Relaxed structures from a DFT study of an O vacancy near the interface of Al2O3 on As-terminated In0.5Ga0.5As(001)

They can include metastable forms and reference structures, such as a clean host or a free molecule. Learned potentials proposed many of the starting structures, and made any amorphous part.

A periodic cell (Al58As56Ga24H4In24O80, charge +2), relaxed in r2SCAN:
246
Lattice="11.849 0 0 0 11.7451 0 -0.5169 -0.4714 31.2563" pbc="T T T"
As 4.088 4.733 0.148
As 7.93 2.101 0.219
As 8.278 7.758 0.205
As 0.92 0.718 0.269
H 5.175 5.779 0.343
As 10.593 4.832 0.377
As 0.569 6.533 0.394
As 9.676 9.782 0.602
As 3.721 9.511 0.888
In 6.187 8.865 1.409
In -0.027 2.812 1.561
In 5.677 2.991 1.595
Ga 8.56 0.094 1.728
Ga 2.49 5.761 1.73
Ga 2.561 11.618 1.823
Ga 9.044 5.972 1.881
In 11.687 8.642 1.871
As 3.875 7.641 2.647
As 4.133 1.4 3.047
As 7.354 4.481 3.017
As 10.065 1.513 3.096
As 7.343 10.289 3.246
As 1.424 4.218 3.27
As 1.269 10.23 3.355
As 10.151 7.34 3.521
Ga 8.662 2.926 4.59
In 5.667 -0.013 4.662
In 11.523 0.053 4.719
Ga 2.853 2.839 4.658
In 5.897 5.79 4.723
Ga 2.729 8.78 4.654
In 11.726 5.706 4.796
Ga 8.729 8.857 4.782
As 1.44 1.414 6.117
As 7.317 1.451 6.076
As 4.163 4.388 6.08
As 1.467 7.267 6.145
As 4.116 10.218 6.116
As 10.012 4.304 6.156
As 7.317 7.387 6.175
As 10.06 10.285 6.238
Ga 2.762 -0.071 7.615
Ga 8.66 0.003 7.632
In 5.762 2.906 7.617
In 11.671 2.86 7.623
Ga 2.798 5.819 7.62
Ga 8.683 5.825 7.623
In 11.695 8.747 7.634
In 5.692 8.805 7.679
As 4.146 1.41 9.055
As 10.064 1.405 9.078
As 1.417 4.36 9.055
As 7.328 4.377 9.097
As 4.14 7.253 9.087
As 10.052 7.289 9.072
As 1.427 10.217 9.101
As 7.327 10.27 9.094
Ga 2.777 2.879 10.528
Ga 8.72 2.889 10.533
In 11.653 -0.07 10.57
In 5.745 -0.032 10.607
In 5.703 5.803 10.61
In 11.623 5.78 10.556
Ga 2.77 8.696 10.559
Ga 8.691 8.78 10.566
As 1.392 1.449 11.983
As 7.369 1.475 12.024
As 10.08 4.271 12.043
As 1.366 7.239 12.004
As 7.317 7.291 12.011
As 4.188 10.123 11.982
As 10.08 10.216 12.047
As 4.124 4.292 12.059
Ga 2.789 -0.103 13.303
Ga 8.662 5.765 13.417
Ga 8.758 0.03 13.489
Ga 2.67 5.725 13.486
In -0.192 8.701 13.532
In -0.166 2.844 13.608
In 5.791 2.893 13.579
In 5.753 8.7 13.603
As 4.137 1.282 14.789
As 1.438 10.296 14.818
As 4.014 7.161 14.926
As 9.977 7.175 14.89
As 7.417 10.314 14.895
As 10.134 1.377 15.137
As 1.395 4.294 15.138
As 7.326 4.463 15.06
Ga 8.785 8.819 16.328
Ga 2.852 8.893 16.283
In 5.62 -0.17 16.377
Ga 2.785 2.558 16.413
Ga 8.707 2.96 16.468
In 11.531 5.807 16.506
In -0.083 -0.199 16.621
In 5.51 5.751 16.58
As 0.766 8.002 17.502
As 6.592 7.989 17.515
H 8.427 0.339 17.705
As 7.325 1.382 17.749
As 4.569 3.532 17.749
As 2.135 0.606 17.787
As 10.654 9.496 17.933
As 4.684 9.624 17.876
As 10.008 4.479 18.24
H 1.106 7.731 18.954
Al 3.008 3.921 19.447
O 9.571 -0.278 19.729
O 1.404 4.621 19.759
O 6.881 5.862 19.818
Al -0.155 3.684 19.86
Al 6.923 7.801 19.91
O 0.004 1.891 19.981
Al 8.64 5.672 19.965
Al 1.587 0.99 20.11
Al 7.459 1.71 20.18
O 6.926 9.565 20.215
O 4.477 0.307 20.341
O 8.783 7.446 20.386
Al 10.387 1.003 20.487
O 9.13 2.294 20.517
Al 8.311 10.628 20.519
O 3.815 5.135 20.566
Al 5.596 10.77 20.604
O 2.747 2.465 20.682
O 6.089 2.757 20.708
Al 4.498 1.919 20.784
O 7.098 0.131 20.928
Al 5.476 5.699 20.87
Al 2.121 5.809 21.057
O 5.451 7.465 21.094
O 1.181 -0.211 21.305
O 2.615 7.473 21.499
O 11.148 3.8 21.585
O 8.748 4.917 21.593
O 0.377 6.326 21.619
Al 9.848 8.197 21.657
O -0.297 8.81 21.89
O 9.138 9.83 21.869
Al 9.343 3.285 22.01
Al 4.152 8.259 22.023
O 4.722 9.986 22.03
O 10.502 0.677 22.265
O 6.242 5.086 22.405
Al 0.654 10.314 22.384
O 4.423 2.605 22.516
Al 6.181 3.287 22.464
O 1.994 4.709 22.504
Al 1.042 7.733 22.547
O 7.799 2.519 22.643
Al 0.191 4.911 22.636
Al 2.706 3.134 22.713
Al 7.926 5.843 22.913
O 9.251 7.129 22.98
O 1.878 9.295 23.165
Al 9.751 10.821 23.193
Al 11.412 1.788 23.321
O 1.238 2.359 23.293
Al 4.827 10.951 23.575
O 5.908 0.711 23.746
O 10.111 2.954 23.675
O 4.112 7.7 23.757
O 11.408 10.664 23.823
O 8.494 -0.014 24.004
Al 7.495 1.441 24.003
O 3.546 0.465 24.132
O 6.115 3.115 24.326
O -0.399 5.15 24.314
O 7.075 6.992 24.256
Al 4.637 1.903 24.425
O 8.319 4.806 24.378
O 6.157 9.975 24.385
O 9.058 9.393 24.542
O 3.211 3.224 24.611
Al 8.784 7.677 24.613
Al 2.69 8.598 24.605
Al 5.398 7.144 24.82
Al 9.977 4.263 24.892
O 3.818 9.96 24.885
O -0.034 1.318 24.991
Al 7.74 10.424 24.965
Al 6.673 4.608 25.096
Al 0.801 6.334 25.105
Al 1.524 2.307 25.201
O 5.088 5.441 25.281
Al -0.124 -0.362 25.395
Al 3.032 -0.338 25.697
O 7.924 1.618 25.794
Al 3.542 4.576 25.756
O 2.401 5.859 25.825
O 9.533 6.927 25.956
Al 5.358 9.838 26.016
O 1.367 10.673 25.961
O 2.455 1.229 26.306
O 4.945 1.877 26.261
O 0.958 3.519 26.281
O 5.343 8.076 26.348
O 2.238 8.361 26.311
O 9.863 3.417 26.441
O 10.351 -0.006 26.51
Al 9.556 1.623 26.576
O 7.119 10.279 26.611
Al 6.564 2.279 26.718
O 6.817 4.044 26.742
O 0.291 6.718 26.82
O 4.37 10.996 26.977
Al 10.585 7.525 27.189
O 11.154 9.218 27.281
O 3.507 3.8 27.409
Al 2.115 6.861 27.417
Al 1.143 9.484 27.357
Al 3.509 1.979 27.52
Al 1.078 3.553 27.985
Al 10.655 10.792 28.013
Al 5.2 7.548 28.056
O 3.827 6.445 28.185
Al 9.688 3.665 28.266
Al 6.751 4.78 28.334
O 8.391 8.428 28.345
Al 7.7 9.989 28.266
O 6.889 1.941 28.389
O 9.38 1.89 28.36
O 6.587 6.518 28.438
O 0.511 11.053 28.434
O 1.659 5.252 28.632
O 1.875 2.061 28.667
O 11.34 4.039 28.708
O 8.461 4.863 28.744
O 1.785 8.357 28.679
Al 4.743 11.139 28.727
O 9.064 11.078 28.74
O 10.332 6.708 28.765
O 4.431 1.26 28.913
Al 3.618 4.82 28.914
O 4.691 9.016 28.917
Al 8.444 6.804 29.001
O 6.539 11.092 29.069
Al 8.027 0.784 29.185
O 5.415 4.024 29.198
Al -0.092 5.7 29.251
Al 1.593 0.393 29.406
O 3.016 10.914 29.418
Al 5.67 2.282 29.652
Al 3.05 9.121 29.651
H 9.61 9.476 30.435

A periodic cell (Al58As56Ga24H4In24O80, charge +1, net moment 1 μB), relaxed in r2SCAN:
246
Lattice="11.849 0 0 0 11.7451 0 -0.5169 -0.4714 31.2563" pbc="T T T"
As 0.921 0.744 0.23
As 7.934 2.083 0.229
As 4.108 4.715 0.166
As 8.146 7.72 0.265
As 10.642 4.859 0.412
H 5.198 5.76 0.354
As 0.663 6.524 0.487
As 9.592 9.711 0.634
As 3.95 9.898 0.632
In 11.796 2.78 1.566
Ga 8.525 0.029 1.74
In 5.732 2.986 1.657
In 5.961 8.639 1.683
Ga 2.612 11.66 1.737
Ga 2.591 5.69 1.87
Ga 9.023 5.952 1.894
In 11.665 8.624 1.889
As 4.145 1.393 3.074
As 10.082 1.413 3.104
As 7.389 4.445 3.108
As 4.124 7.236 3.118
As 1.411 4.13 3.31
As 1.413 10.134 3.279
As 7.312 10.217 3.272
As 10.148 7.308 3.542
Ga 8.694 2.857 4.59
In 5.67 -0.055 4.68
Ga 2.858 2.784 4.72
In 5.725 5.781 4.662
Ga 2.816 8.681 4.699
In 11.605 11.654 4.659
In 11.731 5.666 4.803
Ga 8.694 8.787 4.821
As 1.436 1.318 6.13
As 7.339 1.394 6.095
As 10.029 4.246 6.168
As 4.191 4.275 6.162
As 1.472 7.212 6.175
As 7.291 7.262 6.166
As 4.139 10.173 6.16
As 10.086 10.219 6.226
Ga 8.691 -0.058 7.622
In 11.684 2.792 7.615
Ga 2.81 5.738 7.627
Ga 8.674 5.769 7.612
In 11.691 8.682 7.648
Ga 2.767 11.611 7.643
In 5.777 2.815 7.655
In 5.73 8.723 7.676
As 4.156 1.332 9.096
As 10.074 1.353 9.088
As 1.42 4.29 9.07
As 7.34 4.316 9.113
As 4.145 7.199 9.092
As 10.05 7.219 9.084
As 1.427 10.15 9.122
As 7.352 10.209 9.094
Ga 2.787 2.822 10.539
Ga 8.731 2.838 10.539
In 5.764 -0.109 10.616
In 11.661 -0.12 10.573
In 11.63 5.718 10.556
In 5.71 5.752 10.605
Ga 2.78 8.636 10.567
Ga 8.704 8.724 10.568
As 1.397 1.398 11.998
As 7.376 1.422 12.031
As 1.371 7.18 12.013
As 7.319 7.243 12.018
As 4.194 10.065 12
As 4.13 4.248 12.067
As 10.086 4.222 12.059
As 10.086 10.17 12.056
Ga 2.798 -0.148 13.311
Ga 8.667 5.723 13.419
Ga 8.767 -0.012 13.492
Ga 2.677 5.678 13.494
In -0.182 8.658 13.528
In -0.158 2.799 13.616
In 5.799 2.849 13.575
In 5.761 8.649 13.613
As 4.141 1.249 14.796
As 1.438 10.256 14.825
As 4.015 7.118 14.941
As 9.979 7.142 14.891
As 7.424 10.277 14.901
As 10.137 1.341 15.15
As 7.326 4.427 15.064
As 1.399 4.252 15.152
Ga 8.792 8.785 16.33
Ga 2.853 8.859 16.286
In 5.628 -0.202 16.375
Ga 2.787 2.518 16.423
Ga 8.708 2.931 16.469
In 11.534 5.779 16.501
In -0.081 -0.234 16.628
In 5.519 5.716 16.59
As 0.766 7.97 17.512
As 6.59 7.969 17.514
H 8.425 0.32 17.72
As 2.133 0.572 17.799
As 7.322 1.361 17.756
As 4.565 3.502 17.768
As 10.654 9.463 17.942
As 4.678 9.602 17.876
As 9.995 4.482 18.242
H 1.1 7.691 18.965
Al 3 3.94 19.444
O 9.585 -0.261 19.727
O 1.397 4.643 19.748
O 6.878 5.878 19.82
Al -0.162 3.706 19.858
Al 6.921 7.822 19.906
O 0.003 1.914 19.975
Al 8.636 5.689 19.964
Al 1.582 1.009 20.108
Al 7.462 1.726 20.182
O 6.93 9.589 20.2
O 4.498 0.339 20.33
O 8.777 7.463 20.391
Al 10.39 1.025 20.488
O 9.13 2.313 20.517
Al 8.32 10.647 20.513
O 3.809 5.162 20.552
Al 5.607 10.799 20.606
O 2.738 2.484 20.673
O 6.1 2.782 20.702
Al 4.5 1.956 20.759
O 7.111 0.148 20.938
Al 5.47 5.725 20.866
Al 2.113 5.837 21.043
O 5.446 7.492 21.084
O 1.173 -0.185 21.308
O 2.609 7.501 21.48
O 11.145 3.823 21.582
O 8.747 4.939 21.593
O 0.37 6.353 21.602
Al 9.847 8.219 21.657
O -0.302 8.836 21.888
O 9.137 9.852 21.867
Al 9.34 3.305 22.01
Al 4.143 8.292 22.005
O 4.721 10.018 22.021
O 10.499 0.706 22.266
O 6.24 5.114 22.398
Al 0.646 10.34 22.385
O 4.42 2.645 22.496
Al 6.182 3.314 22.456
O 1.988 4.737 22.488
Al 1.04 7.758 22.538
O 7.799 2.543 22.642
Al 0.185 4.942 22.628
Al 2.703 3.163 22.709
Al 7.927 5.872 22.909
O 9.261 7.15 22.983
O 1.877 9.321 23.15
Al 9.741 10.84 23.199
Al 11.409 1.816 23.322
O 1.233 2.391 23.288
Al 4.824 10.988 23.567
O 5.901 0.749 23.741
O 10.108 2.981 23.675
O 4.106 7.728 23.734
O 11.403 10.695 23.823
O 8.491 0.019 24.009
Al 7.486 1.473 24.009
O 3.542 0.508 24.115
O 7.074 7.024 24.233
O 6.115 3.149 24.312
O 11.438 5.186 24.302
Al 4.634 1.945 24.422
O 8.317 4.837 24.376
O 6.162 10.016 24.369
O 9.058 9.421 24.522
O 3.207 3.267 24.597
Al 8.783 7.704 24.614
Al 2.691 8.631 24.591
Al 5.393 7.165 24.79
Al 9.975 4.29 24.892
O 3.813 9.993 24.864
O -0.036 1.355 24.993
Al 7.743 10.449 24.965
Al 6.67 4.636 25.09
Al 0.798 6.372 25.087
Al 1.517 2.348 25.196
O 5.084 5.468 25.261
Al -0.133 -0.323 25.395
Al 3.037 -0.292 25.68
Al 3.534 4.618 25.749
O 7.899 1.648 25.803
O 2.398 5.905 25.812
O 1.367 10.721 25.945
O 9.503 6.967 25.978
Al 5.363 9.859 25.995
O 2.457 1.276 26.293
O 4.934 1.957 26.257
O 0.95 3.574 26.258
O 5.333 8.095 26.307
O 2.22 8.402 26.287
O 9.851 3.447 26.441
O 10.315 0.02 26.483
Al 9.534 1.654 26.58
O 7.131 10.256 26.604
Al 6.552 2.327 26.738
O 6.819 4.089 26.737
O 0.278 6.763 26.781
O 4.429 11.093 26.895
Al 10.58 7.538 27.208
O 11.129 9.245 27.265
Al 1.117 9.533 27.332
O 3.485 3.863 27.408
Al 2.086 6.906 27.413
Al 3.492 2.043 27.519
Al 1.066 3.625 27.964
Al 5.192 7.588 28.023
Al 10.615 10.817 27.993
O 3.808 6.501 28.184
Al 9.677 3.693 28.275
Al 6.746 4.827 28.33
Al 7.684 10.012 28.276
O 9.369 1.917 28.358
O 6.887 2.017 28.412
O 6.578 6.562 28.418
O 8.385 8.458 28.406
O 0.455 11.114 28.391
O 1.856 2.128 28.635
O 1.632 5.312 28.636
O 1.765 8.416 28.647
O 11.33 4.07 28.709
O 9.043 11.107 28.736
Al 4.747 11.23 28.651
O 8.453 4.896 28.76
O 10.344 6.736 28.801
O 4.691 9.108 28.791
O 4.436 1.334 28.897
Al 3.611 4.875 28.925
O 6.533 11.164 29.023
Al 8.433 6.833 29.06
Al 8 0.812 29.188
O 5.402 4.086 29.192
O 2.967 11.016 29.182
Al 1.549 0.456 29.339
Al -0.114 5.702 29.352
Al 3.05 9.248 29.532
Al 5.66 2.348 29.681
H 9.501 9.419 30.46

A periodic cell (Al58As56Ga24H4In24O80), relaxed in r2SCAN:
246
Lattice="11.849 0 0 0 11.7451 0 -0.5169 -0.4714 31.2563" pbc="T T T"
As 0.926 0.734 0.216
As 7.942 2.084 0.248
As 4.12 4.722 0.178
As 8.115 7.737 0.258
As 10.64 4.834 0.416
H 5.228 5.744 0.378
As 0.663 6.5 0.518
As 3.45 9.334 0.61
As 9.595 9.699 0.647
In 5.777 8.719 1.549
In 11.802 2.749 1.566
Ga 2.639 11.452 1.594
In 5.708 2.943 1.679
Ga 8.516 0.005 1.752
Ga 2.623 5.71 1.908
Ga 8.994 5.938 1.869
In 11.679 8.61 1.903
As 4.098 1.295 3.006
As 10.081 1.381 3.115
As 7.376 4.414 3.116
As 4.183 7.187 3.186
As 7.244 10.167 3.209
As 1.418 4.107 3.301
As 1.395 10.128 3.311
As 10.127 7.277 3.527
Ga 8.684 2.825 4.581
In 5.651 11.662 4.642
Ga 2.846 2.712 4.679
In 5.71 5.714 4.702
Ga 2.806 8.632 4.684
In 11.585 11.615 4.677
In 11.719 5.635 4.784
Ga 8.644 8.747 4.776
As 1.422 1.285 6.136
As 7.321 1.354 6.085
As 4.127 10.144 6.149
As 4.167 4.191 6.17
As 10.02 4.219 6.165
As 1.454 7.175 6.175
As 7.283 7.221 6.174
As 10.037 10.173 6.21
Ga 8.668 -0.095 7.61
In 11.674 2.767 7.607
Ga 2.793 5.688 7.61
Ga 8.672 5.742 7.61
In 11.664 8.647 7.625
Ga 2.76 11.574 7.633
In 5.764 2.761 7.657
In 5.715 8.695 7.659
As 4.144 1.289 9.109
As 10.059 1.32 9.077
As 1.408 4.256 9.078
As 7.329 4.281 9.107
As 4.13 7.162 9.078
As 10.042 7.191 9.093
As 1.408 10.113 9.109
As 7.333 10.175 9.097
Ga 2.778 2.789 10.537
Ga 8.722 2.808 10.529
In 5.753 -0.145 10.62
In 11.652 -0.148 10.558
In 5.701 5.724 10.589
In 11.624 5.691 10.555
Ga 2.766 8.602 10.551
Ga 8.691 8.696 10.564
As 1.385 1.367 11.998
As 7.368 1.395 12.03
As 1.364 7.153 12.015
As 7.306 7.214 12.017
As 4.177 10.032 12.001
As 4.123 4.224 12.066
As 10.075 4.193 12.058
As 10.076 10.148 12.052
Ga 2.79 -0.174 13.31
Ga 8.659 5.698 13.412
Ga 8.762 -0.033 13.489
Ga 2.673 5.653 13.493
In -0.189 8.639 13.519
In -0.164 2.775 13.612
In 5.794 2.828 13.569
In 5.75 8.624 13.609
As 4.136 1.229 14.796
As 1.427 10.236 14.827
As 4.007 7.096 14.946
As 9.972 7.123 14.884
As 7.416 10.258 14.896
As 7.321 4.407 15.065
As 10.131 1.323 15.154
As 1.393 4.229 15.154
Ga 2.849 8.843 16.283
Ga 8.786 8.766 16.322
In 5.627 -0.217 16.374
Ga 2.784 2.497 16.427
Ga 8.704 2.915 16.471
In 11.53 5.766 16.493
In -0.086 -0.249 16.631
In 5.521 5.702 16.591
As 0.756 7.957 17.513
As 6.584 7.962 17.513
H 8.424 0.31 17.732
As 2.128 0.556 17.806
As 7.32 1.351 17.767
As 4.564 3.491 17.77
As 10.643 9.447 17.938
As 4.668 9.591 17.873
As 9.995 4.487 18.25
H 1.082 7.67 18.966
Al 3.009 3.956 19.445
O 9.611 -0.237 19.732
O 1.408 4.664 19.746
O 6.891 5.897 19.822
Al -0.153 3.732 19.865
Al 6.934 7.844 19.904
O 0.017 1.942 19.978
Al 8.647 5.708 19.971
Al 1.591 1.032 20.108
Al 7.478 1.745 20.192
O 6.949 9.617 20.188
O 4.53 0.363 20.326
O 8.787 7.486 20.394
Al 10.407 1.051 20.498
O 9.144 2.337 20.525
O 3.822 5.186 20.543
Al 8.344 10.669 20.511
Al 5.636 10.827 20.621
O 2.75 2.497 20.659
O 6.118 2.804 20.705
Al 4.513 1.982 20.753
Al 5.482 5.75 20.867
O 7.139 0.168 20.954
Al 2.126 5.861 21.038
O 5.461 7.519 21.08
O 1.181 -0.159 21.311
O 2.626 7.524 21.476
O 11.159 3.849 21.59
O 8.759 4.964 21.601
O 0.384 6.375 21.595
Al 9.86 8.241 21.66
O -0.289 8.858 21.888
O 9.153 9.876 21.869
Al 9.354 3.331 22.021
Al 4.158 8.32 22.002
O 4.744 10.044 22.025
O 10.514 0.736 22.274
O 6.25 5.141 22.397
Al 0.656 10.364 22.389
O 4.43 2.677 22.489
Al 6.194 3.34 22.459
O 2.005 4.764 22.484
Al 1.052 7.778 22.539
O 7.813 2.569 22.649
Al 0.201 4.971 22.634
Al 2.722 3.198 22.733
Al 7.937 5.898 22.918
O 9.276 7.175 22.986
O 1.897 9.347 23.136
Al 9.752 10.862 23.209
Al 11.423 1.846 23.331
O 1.246 2.427 23.294
Al 4.844 11.02 23.574
O 5.916 0.782 23.74
O 10.12 3.01 23.686
O 4.127 7.755 23.728
O 11.416 10.717 23.826
O 8.506 0.05 24.016
Al 7.5 1.504 24.021
O 3.559 0.541 24.115
O 7.088 7.06 24.227
O 6.125 3.178 24.31
O -0.398 5.211 24.305
Al 4.651 1.974 24.436
O 8.326 4.864 24.385
O 6.182 10.052 24.375
O 9.073 9.451 24.517
O 3.225 3.299 24.602
Al 8.799 7.732 24.617
Al 2.716 8.667 24.576
Al 5.408 7.192 24.794
Al 9.988 4.32 24.908
O 3.834 10.025 24.858
O -0.013 1.376 24.993
Al 7.762 10.48 24.975
Al 6.682 4.654 25.105
Al 0.811 6.407 25.088
Al 1.531 2.374 25.208
O 5.101 5.495 25.264
Al -0.121 -0.298 25.401
Al 3.057 -0.261 25.683
O 7.905 1.675 25.816
Al 3.549 4.648 25.765
O 2.408 5.929 25.808
O 1.389 10.751 25.928
O 9.522 6.992 25.975
Al 5.383 9.887 26.003
O 2.22 8.421 26.246
O 2.478 1.307 26.296
O 4.951 1.991 26.263
O 0.961 3.599 26.267
O 5.343 8.123 26.306
O 10.326 0.053 26.485
O 9.86 3.474 26.455
Al 9.54 1.683 26.601
O 7.152 10.274 26.61
O 6.831 4.113 26.75
Al 6.564 2.35 26.769
O 0.286 6.796 26.773
O 4.45 11.129 26.888
Al 10.588 7.567 27.22
O 11.14 9.278 27.251
Al 1.133 9.562 27.314
O 3.497 3.891 27.418
Al 2.096 6.946 27.412
Al 3.503 2.07 27.537
Al 1.083 3.655 27.975
Al 5.199 7.626 28.032
Al 10.635 10.846 27.999
O 3.821 6.529 28.174
Al 9.692 3.72 28.302
Al 6.758 4.867 28.34
Al 7.708 10.03 28.284
O 9.383 1.943 28.373
O 6.905 2.044 28.437
O 6.587 6.6 28.416
O 8.422 8.477 28.394
O 0.482 11.144 28.364
O 1.873 2.154 28.639
O 1.646 5.344 28.641
O 1.79 8.454 28.599
O 11.348 4.097 28.716
O 9.062 11.131 28.739
Al 4.761 11.242 28.655
O 8.466 4.93 28.763
O 10.371 6.761 28.812
O 4.709 9.159 28.778
O 4.46 1.36 28.899
Al 3.621 4.912 28.939
O 6.554 11.184 29.021
Al 8.454 6.865 29.093
Al 8.009 0.827 29.213
O 5.417 4.117 29.197
O 2.99 11.049 29.187
Al 1.567 0.473 29.346
Al -0.095 5.725 29.38
Al 3.059 9.277 29.558
Al 5.669 2.378 29.705
H 9.519 9.426 30.479

A periodic cell (Al58As56Ga24H4In24O80, charge +2), relaxed in r2SCAN:
246
Lattice="11.849 0 0 0 11.7451 0 -0.5169 -0.4714 31.2563" pbc="T T T"
As 0.858 0.631 0.201
As 4.181 4.689 0.212
As 7.912 2.067 0.272
As 0.631 6.446 0.302
As 8.032 7.78 0.273
As 10.639 4.702 0.487
H 5.306 5.676 0.476
As 3.35 9.2 0.537
As 9.582 9.688 0.658
In -0.013 2.616 1.646
In 5.653 8.699 1.615
Ga 2.568 11.322 1.591
In 5.641 2.894 1.733
Ga 8.49 -0.027 1.778
Ga 2.575 5.68 1.816
Ga 8.888 5.909 1.818
In 11.678 8.48 1.832
As 4.032 1.208 2.987
As 10.049 1.332 3.146
As 7.345 4.364 3.115
As 4.108 7.126 3.194
As 7.194 10.138 3.203
As 1.402 4.104 3.277
As 1.327 10.029 3.3
As 10.089 7.204 3.465
Ga 8.663 2.801 4.603
Ga 2.809 2.668 4.661
In 5.676 5.676 4.7
Ga 2.764 8.585 4.699
Ga 8.613 8.687 4.745
In 11.56 11.55 4.689
In 5.605 11.629 4.655
In 11.679 5.597 4.78
As 1.388 1.249 6.124
As 7.287 1.323 6.079
As 4.133 4.145 6.155
As 9.997 4.189 6.176
As 1.41 7.133 6.177
As 7.25 7.187 6.16
As 4.089 10.105 6.15
As 9.995 10.112 6.195
In 11.652 2.733 7.614
Ga 2.763 5.65 7.604
Ga 8.643 5.718 7.611
In 11.633 8.613 7.633
Ga 2.734 11.549 7.632
Ga 8.637 11.61 7.598
In 5.737 2.733 7.657
In 5.69 8.666 7.657
As 4.118 1.265 9.108
As 10.028 1.286 9.068
As 1.385 4.227 9.081
As 7.301 4.258 9.101
As 4.101 7.133 9.068
As 10.011 7.164 9.098
As 1.38 10.089 9.104
As 7.305 10.149 9.095
Ga 2.762 2.77 10.54
Ga 8.699 2.786 10.52
Ga 2.743 8.581 10.545
In 5.679 5.705 10.582
In 11.606 5.674 10.557
Ga 8.668 8.679 10.563
In 5.729 11.58 10.619
In 11.631 11.579 10.552
As 1.369 1.345 11.995
As 7.34 1.385 12.028
As 1.344 7.141 12.023
As 7.278 7.201 12.013
As 4.151 10.014 12.003
As 10.059 10.133 12.049
As 4.104 4.215 12.07
As 10.056 4.172 12.053
Ga 2.771 -0.188 13.315
Ga 8.643 5.691 13.392
Ga 8.748 -0.039 13.468
Ga 2.661 5.647 13.498
In -0.198 8.642 13.524
In -0.165 2.768 13.6
In 5.77 2.82 13.571
In 5.725 8.611 13.607
As 4.107 1.223 14.812
As 9.954 7.115 14.87
As 1.413 10.24 14.859
As 7.401 10.254 14.878
As 3.983 7.094 14.974
As 10.13 1.311 15.135
As 7.311 4.407 15.059
As 1.393 4.211 15.16
Ga 2.831 8.849 16.315
Ga 8.774 8.768 16.293
In 5.633 -0.213 16.356
Ga 8.712 2.908 16.422
Ga 2.757 2.47 16.456
In 11.529 5.765 16.458
In 5.521 5.695 16.592
In -0.112 -0.243 16.651
As 0.719 7.96 17.522
As 6.559 7.985 17.481
H 8.434 0.319 17.723
As 7.337 1.366 17.742
As 4.569 3.451 17.79
As 2.083 0.562 17.888
As 10.603 9.446 17.932
As 4.668 9.627 17.901
As 10.044 4.479 18.244
H 1.01 7.617 18.979
Al 3.033 4.006 19.43
O 9.624 -0.199 19.73
O 6.941 5.911 19.746
O 1.463 4.746 19.825
Al 6.971 7.885 19.837
Al -0.111 3.806 19.899
Al 8.691 5.739 19.91
Al 7.509 1.794 20.147
O 0.067 2 20.126
Al 1.651 1.081 20.212
O 6.958 9.657 20.151
O 4.495 0.437 20.349
O 8.796 7.529 20.339
Al 10.426 1.079 20.495
O 9.182 2.366 20.534
O 3.909 5.228 20.502
Al 8.327 10.729 20.485
Al 5.611 10.876 20.511
Al 4.566 2.073 20.705
O 6.179 2.877 20.692
O 2.775 2.588 20.754
Al 5.574 5.752 20.815
O 7.115 0.223 20.895
Al 2.281 5.893 21.069
O 5.558 7.524 21.062
O 2.72 7.667 21.189
O 1.315 -0.052 21.522
O 11.196 4.05 21.584
O 8.76 5.029 21.561
Al 9.803 8.33 21.588
O -0.328 9.038 21.601
O 0.564 6.431 21.83
Al 1.103 8.05 21.861
Al 4.259 8.362 21.892
O 9.098 9.936 21.877
Al 9.382 3.419 21.971
O 4.748 10.088 21.975
O 10.597 0.669 22.262
O 6.283 5.181 22.383
O 4.51 2.714 22.503
Al 6.252 3.382 22.456
Al 0.551 10.478 22.458
O 2.278 4.934 22.565
O 7.857 2.624 22.667
Al 2.815 3.278 22.681
Al 0.431 4.876 22.762
Al 7.955 5.963 22.875
O 9.312 7.249 22.942
O 1.685 9.177 23.113
Al -0.354 1.893 23.218
O 1.145 2.887 23.245
Al 9.699 10.888 23.24
Al 4.856 11.075 23.523
O 10.169 3.006 23.565
O 4.078 7.77 23.626
O 5.961 0.802 23.762
O 11.343 10.664 23.904
O 8.495 0.109 24.046
O 3.568 0.584 24.093
Al 7.534 1.591 24.075
O 7.105 7.128 24.173
O 6.18 3.204 24.332
O 8.358 4.928 24.346
Al 4.706 1.986 24.423
O -0.29 5.154 24.435
O 6.124 10.057 24.357
Al 2.714 8.712 24.482
O 9.015 9.515 24.504
O 3.243 3.295 24.613
Al 8.824 7.791 24.575
Al 5.412 7.225 24.694
O 0.269 1.323 24.763
Al 9.97 4.257 24.808
O 3.771 10.056 24.806
Al 7.695 10.534 24.95
Al 6.742 4.684 25.118
Al 1.618 2.43 25.194
O 5.146 5.531 25.208
Al -0.106 -0.221 25.406
Al 3.044 -0.222 25.665
Al 3.67 4.647 25.767
O 2.379 5.817 25.782
O 7.952 1.721 25.893
Al 0.682 5.294 25.936
O 1.389 10.778 25.925
O 9.565 7.128 25.958
O 1.92 8.319 25.976
Al 5.34 9.882 25.988
O 5.005 1.941 26.242
O 5.24 8.109 26.235
O 2.496 1.348 26.294
O 10.044 3.451 26.288
O 0.98 3.6 26.406
O 10.489 0.306 26.577
O 7.104 10.241 26.587
Al 9.556 1.893 26.795
Al 6.587 2.373 26.799
O 6.849 4.146 26.766
O 4.402 11.106 26.883
Al 2.19 7.058 27.248
Al 1.059 9.571 27.248
O 0.426 6.413 27.302
O 11.061 9.341 27.277
O 3.62 3.845 27.361
Al 10.037 7.878 27.436
Al 3.574 2.048 27.519
Al 5.185 7.578 27.977
Al 10.686 10.976 28.029
O 3.779 6.485 28.085
Al 1.019 3.453 28.24
Al 7.709 10.043 28.244
O 8.48 8.458 28.29
Al 6.757 4.845 28.379
O 6.599 6.6 28.37
O 1.937 8.515 28.399
O 0.555 11.079 28.384
O 6.908 2.05 28.464
O 9.391 2.026 28.597
O 1.903 2 28.67
O 11.276 4.084 28.747
O 4.765 9.112 28.733
O 9.054 11.156 28.669
Al 4.786 11.254 28.652
O 10.216 6.774 28.832
O 4.496 1.35 28.888
Al 3.588 4.838 28.928
O 1.771 4.935 28.878
O 8.366 4.896 29.046
Al -0.046 5.817 29.017
O 6.566 11.162 29.017
O 5.398 4.113 29.204
Al 8.377 6.818 29.227
Al 7.987 0.823 29.266
Al 9.653 3.67 29.345
O 3.081 11.023 29.269
Al 1.627 0.365 29.42
Al 3.13 9.247 29.527
Al 5.666 2.387 29.745
H 9.464 9.444 30.477
